Relaxed structures: I4/mcm W2B(211) on Fm-3m TiN(100)

2 cells of W2B(211) on 8 of TiN(100), with [11-3] along [010]; the film is strained by +4.5% and +3.2% in the plane and −2.0% along its normal. The learned potential PET-MAD placed the film on the substrate, for up to three pairs of terminations. DFT then relaxed up to 6 Å on each side of the interface, with the rest of the substrate held and the rest of the film rigid, and the same atoms of each slab alone.

The interface (24 B, 48 N, 48 Ti and 48 W atoms), relaxed in r2SCAN+rVV10:
168
Lattice="-5.9858 5.9858 0 -2.9929 -8.9787 0 0 0 38.4" pbc="T T F"
N -2.991 -5.986 7.18
N -5.984 -2.993 7.18
N -2.991 -2.993 7.18
N -5.984 0 7.18
N -2.991 0 7.18
N -5.984 2.992 7.18
N -2.991 2.993 7.18
N -5.984 5.985 7.18
Ti -4.489 -4.492 7.363
Ti -7.482 -1.499 7.363
Ti -4.489 -1.499 7.363
Ti -1.496 -1.499 7.363
Ti -7.482 1.494 7.363
Ti -4.489 1.494 7.363
Ti -1.496 1.494 7.363
Ti -4.489 4.487 7.363
N -4.49 -4.491 9.344
N -1.497 -4.491 9.344
N -7.482 -1.498 9.344
N -4.49 -1.498 9.344
N -1.497 -1.498 9.344
N -4.49 1.495 9.344
N -1.497 1.495 9.344
N -4.49 4.488 9.344
Ti -2.995 -5.988 9.364
Ti -5.988 -2.995 9.364
Ti -2.995 -2.995 9.364
Ti -5.988 -0.002 9.364
Ti -2.995 -0.002 9.364
Ti -0.002 -0.002 9.364
Ti -5.988 2.991 9.364
Ti -2.995 2.991 9.364
Ti -4.492 -4.49 11.444
Ti -1.499 -4.49 11.444
Ti -7.485 -1.497 11.444
Ti -4.492 -1.497 11.444
Ti -1.499 -1.497 11.444
Ti -4.492 1.496 11.444
Ti -1.499 1.496 11.444
Ti -4.492 4.489 11.444
N -2.993 -5.987 11.473
N -5.986 -2.994 11.473
N -2.993 -2.994 11.473
N -5.986 -0.001 11.473
N -2.993 -0.001 11.473
N -0.001 -0.001 11.473
N -5.986 2.992 11.473
N -2.993 2.992 11.473
N -4.491 1.494 13.53
Ti -5.987 -5.98 13.579
Ti -2.988 -5.991 13.601
N -7.478 -4.486 13.561
N -4.493 -4.487 13.581
N -1.504 -4.489 13.574
Ti -8.973 -2.995 13.598
Ti -5.986 -2.98 13.571
Ti -2.986 -3.002 13.593
N -7.484 -1.501 13.586
N -4.493 -1.5 13.568
N -1.499 -1.495 13.558
Ti -6.005 0.002 13.584
Ti -2.993 -0.017 13.572
N -1.502 1.497 13.571
Ti -5.993 3.007 13.582
Ti -1.527 -1.469 15.647
Ti -4.492 1.461 15.617
Ti -4.495 -7.464 15.696
N -5.985 -5.982 15.675
N -2.991 -5.98 15.748
Ti -7.431 -4.456 15.659
Ti -4.474 -4.463 15.695
Ti -1.516 -4.494 15.693
N -2.988 -2.988 15.736
Ti -7.484 -1.509 15.737
Ti -4.508 -1.533 15.732
N -5.999 -0.012 15.72
N -3.006 -0.006 15.692
N -0.003 0.001 15.705
N -5.985 2.998 15.654
N -5.984 -2.989 15.76
N -4.487 1.491 17.621
Ti -3.073 2.951 17.732
Ti -5.922 3.052 17.698
N -4.506 -4.48 17.818
N -7.53 -1.541 17.84
N -4.504 -1.53 17.799
N -1.473 -1.439 17.823
Ti -0.031 -0.066 17.77
Ti -6.024 0.111 17.833
N -1.567 1.513 17.826
Ti -3.049 -6.062 17.897
N -7.443 -4.507 17.857
Ti -2.849 -2.99 17.896
Ti -3.042 -0.004 17.897
N -7.428 1.544 17.915
Ti -5.958 -2.922 18.156
B -4.492 -4.696 19.324
W -7.934 -1.852 19.918
B -3.31 0.036 20.03
W -2.01 1.949 20.035
W -6.518 2.289 20.063
W -4.242 4.026 20.064
W -3.653 -2.374 20.316
W -1.163 -0.978 20.365
W -5.537 -0.467 20.393
W -2.587 -5.317 20.565
B -5.965 -2.906 20.602
B -4.275 1.535 20.653
W -4.784 -4.505 21.892
B -7.356 -0.884 21.933
B -5.885 3.621 21.86
W -3.136 0.005 22.143
W -7.647 -3.389 22.243
W -3.66 -7.437 22.312
W -2.197 -2.965 22.371
W -6.118 1.139 22.363
W -3.631 2.652 22.649
W -5.143 -1.851 22.696
B -0.962 -0.933 22.746
B -2.487 -5.401 22.83
B -3.956 -3.478 23.959
B -2.447 1.14 24.041
W -7.264 -0.998 24.189
W -5.745 3.523 24.166
W -4.254 -5.853 24.425
W -6.262 -3.927 24.509
W -2.768 -1.405 24.458
W -4.733 0.558 24.556
W -1.75 -4.313 24.808
W -0.253 0.176 24.808
B -5.055 -1.901 24.97
B -3.558 2.588 24.97
B -6.531 0.111 26.16
B -5.035 4.6 26.16
W -3.856 -3.462 26.323
W -2.359 1.028 26.323
W -6.825 -2.33 26.605
W -5.329 2.159 26.605
W -2.864 -6.425 26.664
W -1.367 -1.935 26.664
W -5.832 -5.281 26.948
W -4.335 -0.791 26.948
B -1.639 -4.423 27.093
B -0.142 0.067 27.093
B -4.671 -6.835 28.344
B -3.175 -2.346 28.344
W -6.42 0.053 28.551
W -4.924 4.542 28.551
W -3.368 -4.823 28.792
W -1.872 -0.334 28.792
W -5.504 -2.912 28.881
W -4.008 1.578 28.881
W -8.424 -1.757 29.026
W -6.927 2.732 29.026
B -5.696 -5.423 29.214
B -4.2 -0.934 29.214
W -4.518 -6.927 30.637
W -3.022 -2.438 30.637
B -7.327 -3.187 30.82
W -6.043 -1.206 30.82
B -5.83 1.302 30.82
W -4.547 3.283 30.82
W -2.094 -5.31 30.935
W -0.598 -0.82 30.935
W -5.1 -4.21 31.037
W -3.604 0.279 31.037
B -8.353 -1.714 31.283
B -6.856 2.775 31.283

The strained slab of I4/mcm W2B(211) alone (24 B and 48 W atoms), relaxed in r2SCAN+rVV10:
72
Lattice="-5.9858 5.9858 0 -2.9929 -8.9787 0 0 0 25.6" pbc="T T F"
B -4.722 -4.548 7.072
B -3.229 -0.06 7.073
W -7.986 -2.039 7.321
W -6.486 2.449 7.328
W -4.994 -6.939 7.439
W -3.504 -2.449 7.436
B -5.766 -3.074 7.518
W -5.537 -0.551 7.549
B -4.269 1.416 7.51
W -4.04 3.937 7.548
W -2.58 -5.348 7.73
W -1.083 -0.859 7.73
B -7.372 -0.885 9.139
B -5.875 3.609 9.14
W -4.7 -4.49 9.332
W -3.201 0.001 9.331
W -7.612 -3.343 9.488
W -6.114 1.145 9.489
W -3.726 -7.413 9.587
W -2.227 -2.921 9.584
W -5.164 -1.837 9.855
W -3.668 2.653 9.856
B -2.479 -5.384 10.033
B -0.982 -0.895 10.033
B -3.952 -3.386 11.254
B -2.456 1.104 11.255
W -7.267 -0.978 11.42
W -5.77 3.511 11.42
W -4.259 -5.861 11.693
W -2.764 -1.371 11.694
W -6.243 -3.933 11.782
W -4.747 0.557 11.783
W -1.755 -4.308 12.045
W -0.258 0.181 12.045
B -5.06 -1.896 12.206
B -3.563 2.593 12.206
B -6.536 0.116 13.396
B -5.04 4.605 13.396
W -3.861 -3.457 13.559
W -2.364 1.033 13.559
W -6.83 -2.325 13.842
W -5.334 2.164 13.842
W -2.869 -6.42 13.9
W -1.372 -1.93 13.9
W -5.837 -5.276 14.184
W -4.34 -0.786 14.184
B -1.644 -4.418 14.33
B -0.147 0.072 14.33
B -4.676 -6.83 15.58
B -3.18 -2.341 15.58
W -6.425 0.058 15.788
W -4.929 4.547 15.788
W -3.373 -4.818 16.028
W -1.877 -0.329 16.028
W -5.509 -2.907 16.118
W -4.013 1.583 16.118
W -8.429 -1.752 16.263
W -6.932 2.737 16.263
B -5.701 -5.418 16.45
B -4.205 -0.929 16.45
W -4.523 -6.922 17.874
W -3.027 -2.433 17.874
B -7.332 -3.182 18.057
W -6.048 -1.201 18.056
B -5.835 1.307 18.057
W -4.552 3.288 18.056
W -2.099 -5.304 18.171
W -0.602 -0.815 18.171
W -5.105 -4.205 18.273
W -3.609 0.285 18.273
B -8.358 -1.709 18.519
B -6.861 2.78 18.519
